Relaxed surfaces of DyMnFe (Imma)

Miller indices refer to the conventional cell with roughly a = 5.3 Å, b = 5.3 Å, c = 7.5 Å. A slab's termination, or an adsorbate's site, needn't be the most stable one. Unless it was free, the lattice is the bulk crystal's, which may come from another functional.

A (001) slab (8 Dy, 8 Fe and 8 Mn atoms), relaxed in r2SCAN:
24
Lattice="5.2736 0 0 0 5.3298 0 0 0 30.5325" pbc="T T F"
Mn 3.955 1.532 7.884
Dy 1.318 4.221 8.45
Fe 0.141 1.9 9.753
Fe 2.495 1.9 9.753
Dy 3.955 4.541 10.444
Mn 1.318 3.322 11.441
Mn 1.318 0.522 11.485
Dy 3.955 1.863 12.385
Fe 2.65 4.596 13.384
Fe 5.26 4.596 13.384
Dy 1.318 1.849 14.329
Mn 3.955 0.638 15.29
Mn 3.955 3.303 15.267
Dy 1.318 4.514 16.228
Fe 2.651 1.93 17.173
Fe 5.259 1.93 17.173
Dy 3.955 4.527 18.172
Mn 1.318 0.657 19.115
Mn 1.318 3.185 19.071
Dy 3.955 1.875 20.113
Fe 0.143 4.565 20.803
Fe 2.494 4.565 20.803
Dy 1.318 1.558 22.105
Mn 3.955 4.209 22.67

A (001) slab (8 Dy, 8 Fe and 8 Mn atoms, net moment 0.6 μB), relaxed in r2SCAN with the first 9 atoms held:
24
Lattice="5.2736 0 0 0 5.3298 0 0 0 29.5961" pbc="T T F"
Mn 3.955 1.388 12.426
Mn 3.955 4.052 12.384
Dy 1.318 5.256 13.331
Fe 0 2.684 14.309
Fe 2.637 2.684 14.309
Dy 3.955 5.256 15.287
Mn 1.318 1.388 16.192
Mn 1.318 4.052 16.234
Dy 3.955 2.591 17.139
Dy 3.955 5.289 7.709
Mn 1.318 1.383 8.591
Mn 1.318 4.028 8.666
Dy 3.955 2.617 9.652
Fe 2.696 0.024 10.402
Fe 5.215 0.024 10.402
Dy 1.318 2.565 11.498
Fe 0.002 0.036 18.153
Fe 2.634 0.036 18.153
Dy 1.318 2.607 19.081
Mn 3.955 1.359 20.019
Mn 3.955 4.091 20.018
Dy 1.318 5.316 21.177
Fe 0.114 2.715 21.697
Fe 2.523 2.715 21.697

A (101) slab (12 Dy, 12 Fe and 12 Mn atoms, net moment 1.3 μB), relaxed in r2SCAN with the first 14 atoms held:
36
Lattice="5.2736 0 0 0 9.2966 0 0 0 28.4407" pbc="T T F"
Mn 3.955 2.274 12.037
Mn 1.318 6.922 12.037
Dy 1.318 3.739 12.48
Dy 3.955 8.388 12.48
Fe 0 1.474 14.179
Fe 2.637 1.474 14.179
Mn 3.955 3.836 14.196
Fe 0 6.122 14.179
Fe 2.637 6.122 14.179
Mn 1.318 8.484 14.196
Dy 1.318 3.75 15.725
Dy 3.955 8.398 15.725
Mn 1.318 0.681 16.404
Mn 3.955 5.329 16.404
Mn 1.318 3.726 7.821
Dy 1.318 0.274 8.167
Dy 3.955 5.672 8.161
Mn 3.955 0.709 9.814
Fe 2.658 3.035 9.812
Fe 5.252 3.035 9.812
Mn 1.318 5.449 9.755
Fe 2.686 7.71 9.927
Fe 5.225 7.71 9.927
Dy 1.318 0.669 11.313
Dy 3.955 5.329 11.324
Dy 3.955 2.153 16.873
Dy 1.318 6.794 16.927
Fe 2.644 4.464 18.444
Fe 5.266 4.464 18.444
Mn 1.318 2.238 18.575
Mn 3.955 6.792 18.584
Fe 0.014 9.191 18.575
Fe 2.623 9.191 18.575
Dy 3.955 2.198 20.078
Dy 1.318 6.392 20.135
Mn 3.955 8.375 20.606

A (011) slab (12 Dy, 12 Fe and 12 Mn atoms), relaxed in r2SCAN:
36
Lattice="5.3298 0 0 0 9.2645 0 0 0 28.3475" pbc="T T F"
Fe 2.494 0.055 8.048
Dy 5.084 8 8.118
Dy 2.427 3.125 8.206
Mn 4.046 1.047 9.805
Mn 4.098 5.546 9.751
Mn 1.434 5.658 9.766
Mn 1.292 0.996 9.865
Fe 2.7 7.865 9.913
Fe 5.309 3.251 10.001
Dy 2.632 3.37 11.439
Dy 5.314 7.952 11.42
Fe 2.772 6.402 12.025
Fe 0.055 1.779 12.057
Dy 2.653 0.221 12.503
Dy 0.01 4.864 12.544
Fe 0.1 0.25 14.179
Mn 1.45 2.58 14.184
Mn 4.115 2.571 14.165
Fe 2.765 4.901 14.169
Mn 1.477 7.196 14.169
Mn 4.142 7.22 14.179
Dy 2.674 0.287 15.804
Dy 5.319 4.93 15.845
Fe 2.72 3.372 16.291
Fe 0.107 8.014 16.323
Dy 5.297 1.781 16.91
Dy 2.649 6.463 16.928
Fe 2.644 1.9 18.347
Fe 0.035 6.55 18.435
Mn 1.382 4.103 18.543
Mn 3.958 4.155 18.483
Mn 4.099 8.757 18.583
Mn 1.434 8.87 18.598
Dy 5.092 2.026 20.142
Dy 2.419 6.414 20.231
Fe 5.159 5.096 20.3

A (121) slab (20 Dy, 20 Fe and 20 Mn atoms, net moment 0.5 μB), relaxed in r2SCAN with the first 18 atoms held:
60
Lattice="9.2966 0 0 -3.1855 10.2025 0 0 0 26.6261" pbc="T T F"
Dy 2.372 4.848 11.297
Dy 0.779 9.95 11.297
Mn 6.924 3.379 12.184
Mn 5.331 8.48 12.184
Dy 2.361 2.07 12.975
Dy 0.769 7.171 12.975
Mn 5.43 1.489 13.325
Fe -0.011 4.076 13.304
Fe 4.638 4.076 13.304
Mn 3.837 6.59 13.325
Fe -1.604 9.177 13.304
Fe 3.045 9.177 13.304
Dy 8.613 1.11 13.554
Dy 7.02 6.211 13.554
Mn 2.275 4.742 14.442
Mn 0.683 9.843 14.442
Dy 7.01 3.433 15.232
Dy 5.417 8.534 15.232
Mn 7.019 0.667 7.745
Dy -0.648 9.716 8.285
Dy 0.868 4.462 8.364
Mn 3.834 3.787 8.813
Mn 2.301 8.925 8.829
Fe -0.048 1.393 8.946
Dy 7.04 3.49 8.948
Dy 5.533 8.503 8.926
Fe -1.455 6.574 9.022
Fe 4.758 1.349 9.051
Fe 3.08 6.422 9.069
Mn 2.306 2.005 9.893
Mn 0.729 7.133 9.911
Dy 7.064 0.684 10.734
Dy 5.437 5.783 10.714
Mn 0.811 0.105 11.001
Fe -0.022 2.755 11.005
Mn -0.79 5.193 11.047
Fe -1.607 7.864 11.039
Fe 4.695 2.7 11.081
Fe 3.099 7.807 11.064
Fe 1.602 0.281 15.581
Fe 6.183 0.341 15.554
Mn 0.751 2.911 15.613
Fe -0.009 5.386 15.626
Fe 4.575 5.429 15.553
Mn -0.835 8.022 15.639
Dy 3.96 2.5 15.751
Dy 2.333 7.582 15.816
Mn 8.569 0.997 16.737
Mn 6.951 6.155 16.75
Fe 1.636 1.692 17.487
Fe 6.373 1.791 17.471
Fe 0.102 6.83 17.529
Dy 2.483 4.763 17.57
Fe 4.598 6.859 17.557
Dy 0.869 10.111 17.608
Mn 5.476 4.304 17.783
Mn 3.835 9.385 17.803
Dy -0.707 3.989 18.122
Dy -2.294 8.987 18.134
Mn 2.234 7.509 18.84

A (211) slab (20 Dy, 20 Fe and 20 Mn atoms, net moment 1.2 μB), relaxed in r2SCAN with the first 18 atoms held:
60
Lattice="9.2645 0 0 3.2609 10.1786 0 0 0 26.6917" pbc="T T F"
Dy 6.209 0.939 11.272
Dy 7.839 6.029 11.272
Fe 1.63 2.289 12.211
Fe 3.261 7.378 12.211
Dy 6.317 3.735 12.991
Dy 7.947 8.824 12.991
Fe 9.394 4.136 13.346
Fe 11.025 9.225 13.346
Mn 3.964 1.582 13.383
Mn 8.562 1.562 13.371
Mn 5.594 6.671 13.383
Mn 10.192 6.651 13.371
Dy 3.207 4.633 13.543
Dy 4.838 9.723 13.543
Fe 6.263 0.893 14.481
Fe 7.893 5.983 14.481
Dy 1.684 2.34 15.261
Dy 3.315 7.429 15.261
Fe 9.212 0.04 7.975
Dy 6.518 6.61 8.338
Dy 4.87 1.245 8.388
Dy 1.52 2.282 8.829
Mn 4.198 4.323 8.804
Dy 3.192 7.389 8.768
Mn 5.569 9.493 8.837
Mn 8.518 4.4 8.859
Mn 10.269 9.423 8.925
Fe 7.789 1.753 9.013
Fe 9.291 6.963 9.03
Fe 6.289 3.723 9.982
Fe 7.862 8.825 9.979
Dy 1.76 5.118 10.717
Dy 3.347 10.157 10.774
Fe 3.183 0.463 11.019
Mn 3.931 2.92 11.002
Fe 4.802 5.584 11.012
Mn 5.564 8.017 11.042
Mn 8.646 2.949 11.11
Mn 10.254 8.026 11.11
Mn 8.533 0.203 15.564
Mn 10.16 5.302 15.587
Mn 3.93 0.209 15.707
Fe 4.725 2.687 15.69
Dy 7.79 3.238 15.747
Mn 5.559 5.274 15.694
Fe 6.361 7.76 15.713
Dy 9.454 8.353 15.778
Fe 3.273 4.541 16.712
Fe 4.856 9.665 16.67
Fe 11.143 6.351 17.512
Dy 6.298 0.901 17.604
Fe 9.383 1.316 17.566
Dy 7.96 6.013 17.6
Mn 10.222 3.928 17.823
Mn 11.875 8.981 17.84
Mn 5.543 3.849 17.9
Mn 7.027 8.992 17.868
Dy 3.035 1.903 18.189
Dy 4.709 6.867 18.159
Fe 7.998 3.066 18.55

A (103) slab (20 Dy, 20 Fe and 20 Mn atoms), relaxed in r2SCAN with the first 24 atoms held:
60
Lattice="5.2736 0 0 0 17.711 0 0 0 25.9547" pbc="T T F"
Mn 3.955 7.66 11.408
Mn 1.318 16.516 11.408
Dy 3.955 2.686 12.254
Dy 1.318 11.542 12.254
Mn 1.318 1.193 12.592
Fe 0 5.596 12.557
Fe 2.637 5.596 12.557
Mn 3.955 10.048 12.592
Fe 0 14.452 12.557
Fe 2.637 14.452 12.557
Dy 1.318 8.339 12.78
Dy 3.955 17.195 12.78
Mn 1.318 3.616 13.7
Mn 3.955 12.472 13.7
Dy 3.955 7.498 14.547
Dy 1.318 16.353 14.547
Fe 0 1.553 14.85
Fe 2.637 1.553 14.85
Fe 0 10.408 14.85
Fe 2.637 10.408 14.85
Mn 1.318 6.004 14.884
Mn 3.955 14.86 14.884
Dy 3.955 4.295 15.073
Dy 1.318 13.151 15.073
Dy 1.318 2.133 7.626
Dy 3.955 10.989 7.626
Mn 3.955 0.443 8.031
Dy 3.955 7.418 7.995
Mn 1.318 9.298 8.031
Dy 1.318 16.273 7.995
Fe 0.015 4.776 8.254
Fe 2.622 4.776 8.254
Fe 2.652 13.632 8.254
Fe 5.258 13.632 8.254
Mn 3.955 2.743 9.125
Mn 1.318 11.598 9.125
Dy 1.318 6.801 9.948
Dy 3.955 15.656 9.948
Fe 0.044 0.767 10.217
Fe 2.593 0.767 10.217
Fe 2.681 9.622 10.217
Fe 5.23 9.622 10.217
Mn 3.955 5.296 10.29
Mn 1.318 14.151 10.29
Dy 1.318 3.553 10.542
Dy 3.955 12.408 10.542
Mn 1.318 8.46 16.036
Mn 3.955 17.315 16.036
Dy 1.318 3.371 16.831
Dy 3.955 12.226 16.831
Fe 0.009 6.365 16.962
Fe 2.628 6.365 16.962
Fe 2.645 15.22 16.962
Fe 5.265 15.22 16.962
Mn 3.955 1.939 17.113
Mn 1.318 10.794 17.113
Dy 1.318 0.002 17.58
Dy 3.955 8.858 17.58
Mn 3.955 4.533 18.19
Mn 1.318 13.388 18.19

A (100) slab (8 Dy, 8 Fe and 8 Mn atoms, net moment 2.7 μB), relaxed in r2SCAN with the first 12 atoms held:
24
Lattice="5.2736 0 0 0 7.6172 0 0 0 24.6308" pbc="T T F"
Mn 1.318 1.883 10.335
Mn 3.955 5.734 10.335
Dy 3.955 2.83 11.538
Dy 1.318 4.787 11.538
Fe 0 0 11.631
Fe 2.637 0 11.631
Mn 1.318 1.925 13
Mn 3.955 5.692 13
Dy 3.955 0.978 14.203
Dy 1.318 6.639 14.203
Fe 0 3.809 14.296
Fe 2.637 3.809 14.296
Mn 1.318 2.487 7.596
Mn 3.955 5.13 7.596
Dy 3.955 1.152 8.766
Dy 1.318 6.465 8.766
Fe 0 3.809 9.159
Fe 2.637 3.809 9.159
Mn 1.318 1.984 15.659
Mn 3.955 5.633 15.659
Fe 0 0 16.703
Fe 2.637 0 16.703
Dy 3.955 2.742 16.859
Dy 1.318 4.875 16.859

A (013) slab (20 Dy, 20 Fe and 20 Mn atoms), relaxed in r2SCAN:
60
Lattice="5.3298 0 0 0 17.5589 0 0 0 26.7785" pbc="T T F"
Fe 5.329 17.444 8.007
Dy 5.115 4.749 8.389
Dy 2.399 13.631 8.375
Mn 4.102 2.002 8.889
Mn 1.445 2.078 8.865
Mn 1.367 10.91 8.915
Mn 4.051 11.015 8.895
Fe 2.599 6.292 9.049
Dy 5.191 8.075 9.011
Fe 5.316 15.28 9.031
Dy 2.655 16.83 9.115
Fe 2.73 3.978 9.983
Fe 0.01 12.868 10.008
Dy 2.584 8.856 10.818
Dy 0.016 0.054 10.882
Mn 1.322 6.068 11.042
Fe 2.774 1.619 11.13
Mn 4.091 6.076 11.052
Fe 0.037 10.39 11.086
Mn 1.426 14.825 11.096
Mn 4.022 14.821 11.119
Dy 0.005 3.326 11.394
Dy 2.588 12.111 11.41
Fe 0.023 8.072 12.192
Fe 2.756 16.831 12.285
Dy 2.661 4.1 13.032
Dy 5.252 12.849 13.113
Mn 1.461 1.284 13.377
Mn 4.126 1.295 13.402
Fe 0.014 5.668 13.377
Mn 1.401 10.07 13.397
Mn 4.066 10.07 13.381
Fe 2.677 14.472 13.4
Dy 2.592 7.29 13.665
Dy 5.325 16.038 13.747
Fe 0.092 3.308 14.494
Fe 2.686 12.066 14.587
Dy 5.258 8.028 15.366
Dy 2.668 16.812 15.385
Fe 0.108 0.961 15.648
Mn 1.359 5.318 15.659
Mn 4.094 5.313 15.682
Fe 2.704 9.747 15.693
Mn 1.424 14.062 15.726
Mn 3.985 14.07 15.736
Dy 2.681 2.525 15.896
Dy 5.248 11.282 15.96
Fe 2.678 7.272 16.768
Fe 0.064 16.161 16.796
Dy 5.32 3.309 17.663
Fe 2.651 4.861 17.747
Fe 5.262 13.847 17.729
Dy 2.526 12.062 17.767
Mn 4.108 0.502 17.913
Mn 1.435 0.578 17.89
Mn 1.388 9.124 17.884
Mn 4.034 9.228 17.863
Dy 5.066 6.507 18.402
Dy 2.448 15.389 18.389
Fe 2.663 2.697 18.771
